Relaxed crystal structures

Ta2Bi2O (Cmmm), relaxed in r2SCAN+rVV10:
{"group": "Cmmm", "cell": {"a": 4.107, "b": 15.112, "c": 4.096}, "sites": [["Ta", "2a", 0, 0, 0], ["Ta", "2c", 0.5, 0, 0.5], ["Bi", "4i", 0, 0.3529, 0], ["O", "2d", 0, 0, 0.5]]}

Ta2Bi2O (P4/nmm), relaxed in r2SCAN+rVV10:
{"group": "P4/nmm", "origin": 2, "cell": {"a": 3.18, "c": 20.464}, "sites": [["Ta", "2c", 0.25, 0.25, 0.0663], ["O", "2c", 0.25, 0.25, 0.9557], ["Ta", "2c", 0.25, 0.25, 0.8466], ["Bi", "2c", 0.25, 0.25, 0.2576], ["Bi", "2c", 0.25, 0.25, 0.4304]]}

Ta2Bi2O (P-421m), relaxed in r2SCAN+rVV10:
{"group": "P-42_1m", "cell": {"a": 4.703, "c": 83.044}, "sites": [["Ta", "2c", 0, 0.5, 0.9332], ["Ta", "2c", 0, 0.5, 0.9714], ["Ta", "2c", 0, 0.5, 0.0098], ["Ta", "2c", 0, 0.5, 0.049], ["O", "4e", 0.2927, 0.7927, 0.9354], ["O", "4e", 0.303, 0.803, 0.9723], ["O", "4e", 0.3041, 0.8041, 0.0088], ["O", "4e", 0.293, 0.793, 0.0447], ["Ta", "4d", 0, 0, 0.0852], ["Ta", "2c", 0, 0.5, 0.1048], ["Ta", "2c", 0, 0.5, 0.8966], ["Ta", "4d", 0, 0, 0.1238], ["Ta", "2c", 0, 0.5, 0.1443], ["Ta", "2c", 0, 0.5, 0.8559], ["Ta", "4d", 0, 0, 0.1635], ["Ta", "2c", 0, 0.5, 0.1814], ["Ta", "2c", 0, 0.5, 0.8185], ["Bi", "4d", 0, 0, 0.2048], ["Bi", "4d", 0, 0, 0.2471], ["Bi", "4d", 0, 0, 0.2846], ["Bi", "4d", 0, 0, 0.325], ["Bi", "4d", 0, 0, 0.3632], ["Bi", "4d", 0, 0, 0.4027], ["Bi", "4d", 0, 0, 0.4414], ["Bi", "4d", 0, 0, 0.4806]]}

Ta2Bi2O (P1), relaxed in r2SCAN+rVV10:
{"group": "P1", "cell": {"a": 4.643, "b": 4.727, "c": 84.391, "alpha": 91.76, "beta": 90, "gamma": 89.99}, "sites": [["Ta", "1a", 0.5, 0.5, 0.0114], ["Ta", "1a", -0.0003, -0.0109, 0.9904], ["Ta", "1a", 0.0004, 0.0096, 0.0296], ["Ta", "1a", 0.4997, 0.4793, 0.9723], ["Ta", "1a", 0.4978, 0.0334, 0.0598], ["Ta", "1a", -0.0031, 0.457, 0.9421], ["O", "1a", 0.2882, 0.3046, 0.992], ["O", "1a", 0.7096, 0.6751, 0.992], ["O", "1a", 0.2096, 0.8142, 0.0098], ["O", "1a", 0.7883, 0.1847, 0.0098], ["O", "1a", 0.2674, 0.3154, 0.026], ["O", "1a", 0.7301, 0.7017, 0.026], ["O", "1a", 0.2302, 0.7878, 0.9758], ["O", "1a", 0.7674, 0.174, 0.9759], ["O", "1a", 0.2377, 0.8488, 0.0453], ["O", "1a", 0.7596, 0.1899, 0.0452], ["O", "1a", 0.2597, 0.3001, 0.9566], ["O", "1a", 0.7382, 0.6408, 0.9566], ["O", "1a", 0.2935, 0.3586, 0.0664], ["O", "1a", 0.7734, 0.7618, 0.0681], ["O", "1a", 0.2713, 0.7291, 0.9337], ["O", "1a", 0.7946, 0.1312, 0.9355], ["Ta", "1a", -0.0206, 0.0249, 0.0853], ["Ta", "1a", 0.5534, 0.5135, 0.0844], ["Ta", "1a", 0.5085, 0.0265, 0.1044], ["Ta", "1a", 0.0208, 0.5365, 0.1054], ["Ta", "1a", 0.0116, 0.0438, 0.124], ["Ta", "1a", 0.5151, 0.5415, 0.124], ["Ta", "1a", 0.5103, 0.0521, 0.1435], ["Ta", "1a", 0.0121, 0.5536, 0.1434], ["Ta", "1a", 0.0107, 0.0638, 0.1635], ["Ta", "1a", 0.5121, 0.5628, 0.1635], ["Ta", "1a", 0.5114, 0.0733, 0.1825], ["Ta", "1a", 0.0119, 0.5737, 0.1824], ["Ta", "1a", 0.0111, 0.0834, 0.2002], ["Ta", "1a", 0.5124, 0.5829, 0.2003], ["Ta", "1a", 0.0521, -0.0247, 0.9173], ["Ta", "1a", 0.4809, 0.4698, 0.9164], ["Ta", "1a", 0.5209, -0.0452, 0.8967], ["Ta", "1a", 0.0093, 0.4631, 0.8975], ["Ta", "1a", 0.0134, -0.0517, 0.8781], ["Ta", "1a", 0.512, 0.4473, 0.8781], ["Ta", "1a", 0.5094, -0.0622, 0.8579], ["Ta", "1a", 0.0092, 0.4377, 0.8579], ["Ta", "1a", 0.0096, -0.0726, 0.8388], ["Ta", "1a", 0.5094, 0.4274, 0.8389], ["Ta", "1a", 0.5094, -0.0819, 0.8212], ["Ta", "1a", 0.0092, 0.4178, 0.8211], ["Bi", "1a", 0.5114, 0.0956, 0.2236], ["Bi", "1a", 0.0123, 0.5964, 0.2237], ["Bi", "1a", 0.5108, 0.5737, 0.2628], ["Bi", "1a", 0.0109, 0.1492, 0.2628], ["Bi", "1a", 0.5109, 0.667, 0.2991], ["Bi", "1a", 0.0108, 0.096, 0.2992], ["Bi", "1a", 0.5104, 0.6135, 0.3391], ["Bi", "1a", 0.0105, 0.192, 0.3391], ["Bi", "1a", 0.5104, 0.7099, 0.3764], ["Bi", "1a", 0.0103, 0.136, 0.3764], ["Bi", "1a", 0.5101, 0.6549, 0.4153], ["Bi", "1a", 0.0102, 0.2326, 0.4153], ["Bi", "1a", 0.5101, 0.7519, 0.4531], ["Bi", "1a", 0.01, 0.1764, 0.4532], ["Bi", "1a", 0.5098, 0.6966, 0.4917], ["Bi", "1a", 0.01, 0.2733, 0.4917], ["Bi", "1a", 0.5099, 0.7937, 0.5297], ["Bi", "1a", 0.0098, 0.2171, 0.5297], ["Bi", "1a", 0.5098, 0.7387, 0.5683], ["Bi", "1a", 0.0099, 0.3142, 0.5683], ["Bi", "1a", 0.5099, 0.8359, 0.6061], ["Bi", "1a", 0.0098, 0.2583, 0.6061], ["Bi", "1a", 0.5098, 0.7814, 0.645], ["Bi", "1a", 0.0099, 0.3553, 0.645], ["Bi", "1a", 0.5099, 0.8779, 0.6823], ["Bi", "1a", 0.0098, 0.2994, 0.6823], ["Bi", "1a", 0.51, 0.8247, 0.7223], ["Bi", "1a", 0.0101, 0.3958, 0.7223], ["Bi", "1a", 0.5101, 0.9173, 0.7586], ["Bi", "1a", 0.01, 0.3416, 0.7586], ["Bi", "1a", 0.509, 0.4055, 0.7977], ["Bi", "1a", 0.0092, -0.0951, 0.7978]]}

Ta2Bi2O (I4/mmm), relaxed in r2SCAN+rVV10:
{"group": "I4/mmm", "cell": {"a": 4.184, "c": 198.389}, "sites": [["Ta", "2a", 0, 0, 0], ["Ta", "2b", 0, 0, 0.5], ["Ta", "8g", 0, 0.5, 0.0109], ["Ta", "4e", 0, 0, 0.4787], ["O", "8g", 0, 0.5, 0.0215], ["Ta", "8g", 0, 0.5, 0.032], ["O", "4e", 0, 0, 0.0319], ["Ta", "4e", 0, 0, 0.4574], ["O", "8g", 0, 0.5, 0.0426], ["Ta", "8g", 0, 0.5, 0.0533], ["O", "4e", 0, 0, 0.0533], ["Ta", "4e", 0, 0, 0.4361], ["O", "8g", 0, 0.5, 0.0637], ["Ta", "8g", 0, 0.5, 0.0744], ["Ta", "4e", 0, 0, 0.0855], ["Ta", "4e", 0, 0, 0.4146], ["Ta", "8g", 0, 0.5, 0.096], ["Bi", "4e", 0, 0, 0.1069], ["Bi", "4e", 0, 0, 0.1274], ["Bi", "4e", 0, 0, 0.1483], ["Bi", "4e", 0, 0, 0.1658], ["Bi", "4e", 0, 0, 0.1838], ["Bi", "4e", 0, 0, 0.2023], ["Bi", "4e", 0, 0, 0.22], ["Bi", "4e", 0, 0, 0.2381], ["Bi", "4e", 0, 0, 0.3803], ["Bi", "4e", 0, 0, 0.3646], ["Bi", "4e", 0, 0, 0.3457], ["Bi", "4e", 0, 0, 0.3284], ["Bi", "4e", 0, 0, 0.3103], ["Bi", "4e", 0, 0, 0.292], ["Bi", "4e", 0, 0, 0.2743], ["Bi", "4e", 0, 0, 0.2561]]}

Ta2Bi2O (P21), relaxed in r2SCAN+rVV10:
{"group": "P2_1", "cell": {"a": 4.675, "b": 4.805, "c": 81.939, "beta": 89.46}, "sites": [["Ta", "2a", 0.7424, 0.4344, 0.0101], ["Ta", "2a", 0.2346, -0.0794, 0.0289], ["Ta", "2a", 0.7555, 0.4112, 0.0501], ["Ta", "2a", 0.3209, 0, 0.0664], ["O", "2a", 0.0443, 0.7426, 0.0088], ["O", "2a", 0.4531, 0.1211, 0.0086], ["O", "2a", 0.5411, 0.6232, 0.0279], ["O", "2a", 0.9561, 0.2444, 0.0277], ["O", "2a", 0.0304, 0.7449, 0.0459], ["O", "2a", 0.4691, 0.1376, 0.0432], ["O", "2a", 0.5445, 0.6629, 0.0628], ["O", "2a", 1.041, 0.317, 0.0661], ["Ta", "2a", 0.8181, 0.036, 0.0855], ["Ta", "2a", 0.3124, 0.5143, 0.0855], ["Ta", "2a", 0.8149, 0.5282, 0.1052], ["Ta", "2a", 0.3179, 0.0238, 0.1039], ["Ta", "2a", 0.8152, 0.0264, 0.1243], ["Ta", "2a", 0.3121, 0.5231, 0.1242], ["Ta", "2a", 0.8104, 0.5235, 0.1448], ["Ta", "2a", 0.3118, 0.0238, 0.1446], ["Ta", "2a", 0.807, 0.024, 0.1642], ["Ta", "2a", 0.3072, 0.5234, 0.1642], ["Ta", "2a", 0.8046, 0.524, 0.1822], ["Ta", "2a", 0.3048, 0.0237, 0.1823], ["Bi", "2a", 0.8011, 0.0238, 0.2055], ["Bi", "2a", 0.3009, 0.524, 0.2055], ["Bi", "2a", 0.7933, 0.4833, 0.2455], ["Bi", "2a", 0.2933, 0.0695, 0.2456], ["Bi", "2a", 0.7871, 0.5665, 0.2829], ["Bi", "2a", 0.2871, 0.9856, 0.283], ["Bi", "2a", 0.7799, 0.4822, 0.3237], ["Bi", "2a", 0.2798, 0.0703, 0.3237], ["Bi", "2a", 0.7734, 0.5679, 0.3622], ["Bi", "2a", 0.2734, 0.9842, 0.3622], ["Bi", "2a", 0.7666, 0.4827, 0.402], ["Bi", "2a", 0.2666, 0.0696, 0.402], ["Bi", "2a", 0.7601, 0.5687, 0.4409], ["Bi", "2a", 0.2601, 0.9836, 0.4409], ["Bi", "2a", 0.7533, 0.4833, 0.4805], ["Bi", "2a", 0.2533, 0.0691, 0.4805]]}

Ta2Bi2O (P1), relaxed in r2SCAN+rVV10:
{"group": "P1", "cell": {"a": 4.633, "b": 4.732, "c": 83.228, "alpha": 90.09, "beta": 90, "gamma": 89.92}, "sites": [["O", "1a", 0.22, 0.27, 0], ["O", "1a", 0.7198, 0.5897, 0], ["Ta", "1a", 0.4699, 0.4303, 0.0157], ["O", "1a", 0.2061, 0.7379, 0.0204], ["O", "1a", 0.7339, 0.123, 0.0204], ["Ta", "1a", 0.9699, 0.9309, 0.0352], ["O", "1a", 0.254, 0.2436, 0.0355], ["O", "1a", 0.686, 0.6181, 0.0355], ["Ta", "1a", 0.4701, 0.4313, 0.0547], ["O", "1a", 0.1784, 0.7357, 0.0552], ["O", "1a", 0.7616, 0.1269, 0.0552], ["Ta", "1a", 0.9699, 0.4294, 0.9843], ["O", "1a", 0.2335, 0.737, 0.9796], ["O", "1a", 0.7062, 0.1217, 0.9796], ["Ta", "1a", 0.4698, 0.9289, 0.9649], ["O", "1a", 0.1861, 0.2417, 0.9645], ["O", "1a", 0.7535, 0.6161, 0.9645], ["Ta", "1a", -0.0301, 0.4283, 0.9453], ["O", "1a", 0.2604, 0.7305, 0.9449], ["O", "1a", 0.6792, 0.1262, 0.9449], ["Ta", "1a", 0.4698, -0.0682, 0.0745], ["Ta", "1a", -0.0298, 0.4321, 0.0742], ["Ta", "1a", -0.0299, -0.0676, 0.0945], ["Ta", "1a", 0.47, 0.4325, 0.0931], ["Ta", "1a", 0.47, -0.0671, 0.1111], ["Ta", "1a", -0.0299, 0.4331, 0.1145], ["Ta", "1a", -0.0299, -0.0663, 0.1353], ["Ta", "1a", 0.4701, 0.4338, 0.1352], ["O", "1a", 0.4701, -0.0665, 0.1353], ["Ta", "1a", 0.4701, -0.0656, 0.1594], ["Ta", "1a", -0.0299, 0.4342, 0.1564], ["Ta", "1a", -0.0299, -0.0652, 0.1769], ["Ta", "1a", 0.4701, 0.4349, 0.1768], ["Ta", "1a", 0.4702, -0.0647, 0.1949], ["Ta", "1a", -0.0299, 0.4354, 0.1951], ["Ta", "1a", -0.0301, -0.0722, 0.9257], ["Ta", "1a", 0.4699, 0.4279, 0.9255], ["Ta", "1a", 0.4699, -0.0726, 0.9081], ["Ta", "1a", -0.0301, 0.4274, 0.906], ["Ta", "1a", -0.0301, -0.0732, 0.8846], ["Ta", "1a", 0.4699, 0.4268, 0.8846], ["O", "1a", 0.4699, -0.0728, 0.8843], ["Ta", "1a", 0.4698, -0.0739, 0.8603], ["Ta", "1a", -0.0302, 0.4265, 0.8633], ["Ta", "1a", -0.0302, -0.0742, 0.8427], ["Ta", "1a", 0.4698, 0.4256, 0.8428], ["Ta", "1a", 0.4698, -0.0748, 0.8247], ["Ta", "1a", -0.0302, 0.425, 0.8244], ["Bi", "1a", -0.0298, -0.0646, 0.2188], ["Bi", "1a", 0.4702, 0.4365, 0.2188], ["Bi", "1a", -0.0308, 0.4021, 0.2586], ["Bi", "1a", 0.4699, -0.0227, 0.2584], ["Bi", "1a", -0.03, 0.4745, 0.2954], ["Bi", "1a", 0.4691, 0.9035, 0.2953], ["Bi", "1a", -0.0309, 0.3965, 0.3359], ["Bi", "1a", 0.47, -0.0252, 0.3358], ["Bi", "1a", -0.03, 0.4716, 0.3737], ["Bi", "1a", 0.4691, 0.8979, 0.3737], ["Bi", "1a", -0.0308, 0.3939, 0.4132], ["Bi", "1a", 0.47, -0.0285, 0.4131], ["Bi", "1a", -0.0299, 0.4697, 0.4514], ["Bi", "1a", 0.4692, 0.8942, 0.4515], ["Bi", "1a", -0.0308, 0.3919, 0.4906], ["Bi", "1a", 0.4701, -0.0316, 0.4905], ["Bi", "1a", -0.0298, 0.4677, 0.529], ["Bi", "1a", 0.4693, 0.8911, 0.5291], ["Bi", "1a", -0.0306, 0.39, 0.5682], ["Bi", "1a", 0.4703, -0.0346, 0.5681], ["Bi", "1a", -0.0296, 0.4658, 0.6064], ["Bi", "1a", 0.4695, 0.8882, 0.6065], ["Bi", "1a", -0.0304, 0.3882, 0.6459], ["Bi", "1a", 0.4705, -0.0381, 0.6459], ["Bi", "1a", -0.0294, 0.4633, 0.6837], ["Bi", "1a", 0.4697, 0.8851, 0.6838], ["Bi", "1a", -0.0302, 0.3858, 0.7242], ["Bi", "1a", 0.4708, -0.0433, 0.7243], ["Bi", "1a", -0.0294, 0.4579, 0.761], ["Bi", "1a", 0.4697, 0.8828, 0.7612], ["Bi", "1a", -0.0302, -0.075, 0.8007], ["Bi", "1a", 0.4698, 0.424, 0.8008]]}

Ta2Bi2O (P1), relaxed in r2SCAN+rVV10:
{"group": "P1", "cell": {"a": 4.636, "b": 4.826, "c": 82.936, "alpha": 91, "beta": 93.68, "gamma": 90.66}, "sites": [["Ta", "1a", 0.739, 0.453, 0.934], ["Ta", "1a", 0.2709, 0.9518, 0.9536], ["Ta", "1a", 0.7982, 0.4517, 0.9717], ["Ta", "1a", 0.8222, 0.0123, 0.9906], ["Ta", "1a", 0.3617, 0.5185, 0.0077], ["Ta", "1a", 0.3899, 0.9669, 0.0262], ["Ta", "1a", 0.9229, 0.4809, 0.0447], ["Ta", "1a", 0.4716, 0.0105, 0.0637], ["O", "1a", 0.471, 0.1568, 0.9383], ["O", "1a", 0.0008, 0.7584, 0.9386], ["O", "1a", 0.9923, 0.2834, 0.9541], ["O", "1a", 0.5221, 0.6373, 0.955], ["O", "1a", 0.5124, 0.1292, 0.9725], ["O", "1a", 0.0262, 0.8219, 0.9728], ["O", "1a", 0.0759, 0.3515, 0.9908], ["O", "1a", 0.5894, 0.644, 0.9901], ["O", "1a", 0.1048, 0.8519, 0.0073], ["O", "1a", 0.5962, 0.1553, 0.0081], ["O", "1a", 0.6688, 0.6443, 0.0268], ["O", "1a", 0.1608, 0.3372, 0.0262], ["O", "1a", 0.1881, 0.8189, 0.0437], ["O", "1a", 0.673, 0.1601, 0.0424], ["O", "1a", 0.74, 0.694, 0.0619], ["O", "1a", 0.1915, 0.3195, 0.0619], ["Ta", "1a", 0.9942, 0.0176, 0.0822], ["Ta", "1a", 0.4938, 0.5158, 0.0819], ["Ta", "1a", 1.0166, 0.5232, 0.1019], ["Ta", "1a", 0.5148, 0.0217, 0.1003], ["Ta", "1a", 1.0381, 0.0287, 0.1209], ["Ta", "1a", 0.5381, 0.528, 0.1207], ["Ta", "1a", 1.0608, 0.5345, 0.1408], ["Ta", "1a", 0.5607, 0.0345, 0.1406], ["Ta", "1a", 0.083, 0.0407, 0.1602], ["Ta", "1a", 0.583, 0.5404, 0.1602], ["Ta", "1a", 0.1052, 0.5467, 0.1796], ["Ta", "1a", 0.6054, 0.0466, 0.1799], ["Ta", "1a", 0.1281, 0.0526, 0.1994], ["Ta", "1a", 0.6278, 0.5528, 0.1994], ["Ta", "1a", 0.1505, 0.5589, 0.219], ["Ta", "1a", 0.6503, 0.0586, 0.219], ["Ta", "1a", 0.1728, 0.0648, 0.2385], ["Ta", "1a", 0.6727, 0.5647, 0.2384], ["Ta", "1a", 0.1959, 0.5709, 0.2585], ["Ta", "1a", 0.6959, 0.0713, 0.2586], ["Ta", "1a", 0.2181, 0.0772, 0.2779], ["Ta", "1a", 0.7181, 0.5773, 0.2779], ["Ta", "1a", 0.2388, 0.5828, 0.2958], ["Ta", "1a", 0.7385, 0.0831, 0.2957], ["Bi", "1a", 0.2654, 0.0898, 0.3191], ["Bi", "1a", 0.7655, 0.5903, 0.3191], ["Bi", "1a", 0.8072, 0.1836, 0.3582], ["Bi", "1a", 0.3154, 0.5998, 0.3592], ["Bi", "1a", 0.8583, 0.0933, 0.3958], ["Bi", "1a", 0.3516, 0.6728, 0.3959], ["Bi", "1a", 0.8996, 0.1647, 0.4355], ["Bi", "1a", 0.4082, 0.5789, 0.4368], ["Bi", "1a", 0.9531, 0.0619, 0.4748], ["Bi", "1a", 0.4455, 0.643, 0.4743], ["Bi", "1a", 0.9924, 0.1239, 0.5131], ["Bi", "1a", 0.501, 0.5399, 0.5146], ["Bi", "1a", 0.0476, 0.0148, 0.5533], ["Bi", "1a", 0.5393, 0.597, 0.5523], ["Bi", "1a", 0.0867, 0.0675, 0.5911], ["Bi", "1a", 0.5955, 0.485, 0.5927], ["Bi", "1a", 0.143, -0.0486, 0.6318], ["Bi", "1a", 0.6343, 0.5336, 0.6303], ["Bi", "1a", 0.6917, 0.4159, 0.6711], ["Bi", "1a", 0.1827, -0.0023, 0.6694], ["Bi", "1a", 0.7312, 0.4576, 0.7086], ["Bi", "1a", 0.2402, 0.8759, 0.7102], ["Bi", "1a", 0.79, 0.3337, 0.7496], ["Bi", "1a", 0.2808, 0.9154, 0.7477], ["Bi", "1a", 0.8315, 0.3666, 0.7871], ["Bi", "1a", 0.3404, 0.786, 0.7889], ["Bi", "1a", 0.8904, 0.2476, 0.8277], ["Bi", "1a", 0.3816, 0.8287, 0.8262], ["Bi", "1a", 0.9251, 0.2551, 0.8654], ["Bi", "1a", 0.4364, 0.6747, 0.8683], ["Bi", "1a", 0.9455, 0.1981, 0.9055], ["Bi", "1a", 0.4536, 0.7546, 0.9056]]}

Ta2Bi2O (P-1), relaxed in r2SCAN+rVV10:
{"group": "P-1", "cell": {"a": 4.716, "b": 4.951, "c": 39.288, "alpha": 92.02, "beta": 89.97, "gamma": 89.99}, "sites": [["Ta", "2i", -0.0058, 0.3975, 0.1307], ["Ta", "2i", -0.0022, 0.9071, 0.1672], ["Ta", "2i", 0.0031, 0.8858, 0.0893], ["Ta", "2i", 0.0592, 0.6389, 0.9617], ["Ta", "2i", 0.441, 0.1389, 0.9617], ["Ta", "2i", 0.4952, 0.1026, 0.8693], ["Ta", "2i", 0.4962, 0.3865, 0.0893], ["Ta", "2i", 0.4991, 0.593, 0.8328], ["Bi", "2i", 0.0001, 0.0602, 0.5394], ["Bi", "2i", 0.001, 0.42, 0.214], ["Bi", "2i", 0.0005, 0.8953, 0.2972], ["Bi", "2i", 0.0008, 0.0128, 0.3747], ["Bi", "2i", 0.4995, 0.5804, 0.6253], ["Bi", "2i", 0.499, 0.5065, 0.7028], ["Bi", "2i", 0.5027, 0.0797, 0.786], ["Bi", "2i", 0.5003, 0.5384, 0.4606], ["O", "2i", 0.2025, 0.3565, 0.9921], ["O", "2i", 0.2474, 0.6224, 0.0539], ["O", "2i", 0.2523, 0.1225, 0.054], ["O", "2i", 0.2975, 0.8564, 0.992]]}

Ta2O (P21/c), no spin, relaxed in r2SCAN+rVV10:
{"group": "P2_1/c", "cell": {"a": 15.102, "b": 4.71, "c": 4.911, "beta": 94.11}, "sites": [["Ta", "4e", 0.0555, 0.0034, 0.2625], ["Ta", "4e", 0.1566, 0.503, 0.285], ["Ta", "4e", 0.2666, 0.0034, 0.309], ["Ta", "4e", 0.4003, 0.5596, 0.328], ["O", "4e", 0.3587, 0.2471, 0.0768], ["O", "4e", 0.4798, 0.7014, 0.6382]]}
